Relaxed structures: ScAsO3

In ScAsO3, a fraction x of the As atoms was replaced by P. Every composition used one cell of 10 atoms with 2 of these sites, and the atoms and the lattice relaxed.

ScAsO3 (R3m), relaxed in LDA (VASP):
{"group": "R3m", "cell": {"a": 5.699, "c": 7.414}, "sites": [["As", "3a", 0, 0, 0.3676], ["O", "9b", 0.1854, 0.3709, 0.888], ["Sc", "3a", 0, 0, 0.9971]]}

ScAsO3 (R3m), relaxed in MS1 (VASP):
{"group": "R3m", "cell": {"a": 5.791, "c": 7.709}, "sites": [["As", "3a", 0, 0, 0.3604], ["O", "9b", 0.1857, 0.3714, 0.8889], ["Sc", "3a", 0, 0, 0.0016]]}

Sc2AsPO6 (R3m), relaxed in r2SCAN (our DFT code):
{"group": "R3m", "cell": {"a": 5.704, "c": 15.306}, "sites": [["As", "3a", 0, 0, 0.6806], ["O", "9b", 0.0384, 0.5192, 0.2784], ["O", "9b", 0.0485, 0.5242, 0.7814], ["P", "3a", 0, 0, 0.1713], ["Sc", "3a", 0, 0, 0.5013], ["Sc", "3a", 0, 0, 0.9963]]}

Sc2AsPO6 (R3m), relaxed in LDA (VASP):
{"group": "R3m", "cell": {"a": 5.664, "c": 14.848}, "sites": [["As", "3a", 0, 0, 0.684], ["O", "9b", 0.0382, 0.5191, 0.2774], ["O", "9b", 0.0484, 0.5242, 0.781], ["P", "3a", 0, 0, 0.174], ["Sc", "3a", 0, 0, 0.5001], ["Sc", "3a", 0, 0, 0.9955]]}

Sc2AsPO6 (R3m), relaxed in r2SCAN+D3(BJ)-ATM (our DFT code):
{"group": "R3m", "cell": {"a": 5.696, "c": 15.192}, "sites": [["As", "3a", 0, 0, 0.3188], ["O", "9b", 0.186, 0.372, 0.0551], ["O", "9b", 0.191, 0.382, 0.552], ["P", "3a", 0, 0, 0.8282], ["Sc", "3a", 0, 0, 0.0039], ["Sc", "3a", 0, 0, 0.4991]]}

Sc2AsPO6 (R3m), relaxed in MS1 (VASP):
{"group": "R3m", "cell": {"a": 5.739, "c": 15.526}, "sites": [["As", "3a", 0, 0, 0.6802], ["O", "9b", 0.0382, 0.5191, 0.2779], ["O", "9b", 0.0496, 0.5248, 0.7812], ["P", "3a", 0, 0, 0.1703], ["Sc", "3a", 0, 0, 0.5028], ["Sc", "3a", 0, 0, 0.9981]]}

ScPO3 (R3m), relaxed in r2SCAN (our DFT code):
{"group": "R3m", "cell": {"a": 5.654, "c": 7.69}, "sites": [["O", "9b", 0.1907, 0.3815, 0.8964], ["P", "3a", 0, 0, 0.3428], ["Sc", "3a", 0, 0, 0.9967]]}

ScPO3 (R3m), relaxed in r2SCAN+D3(BJ)-ATM (our DFT code):
{"group": "R3m", "cell": {"a": 5.649, "c": 7.624}, "sites": [["O", "9b", 0.1909, 0.3817, 0.8963], ["P", "3a", 0, 0, 0.344], ["Sc", "3a", 0, 0, 0.9958]]}

ScPO3 (R3m), relaxed in MS1 (VASP):
{"group": "R3m", "cell": {"a": 5.682, "c": 7.819}, "sites": [["O", "9b", 0.1912, 0.3823, 0.8961], ["P", "3a", 0, 0, 0.3406], ["Sc", "3a", 0, 0, 0.9998]]}
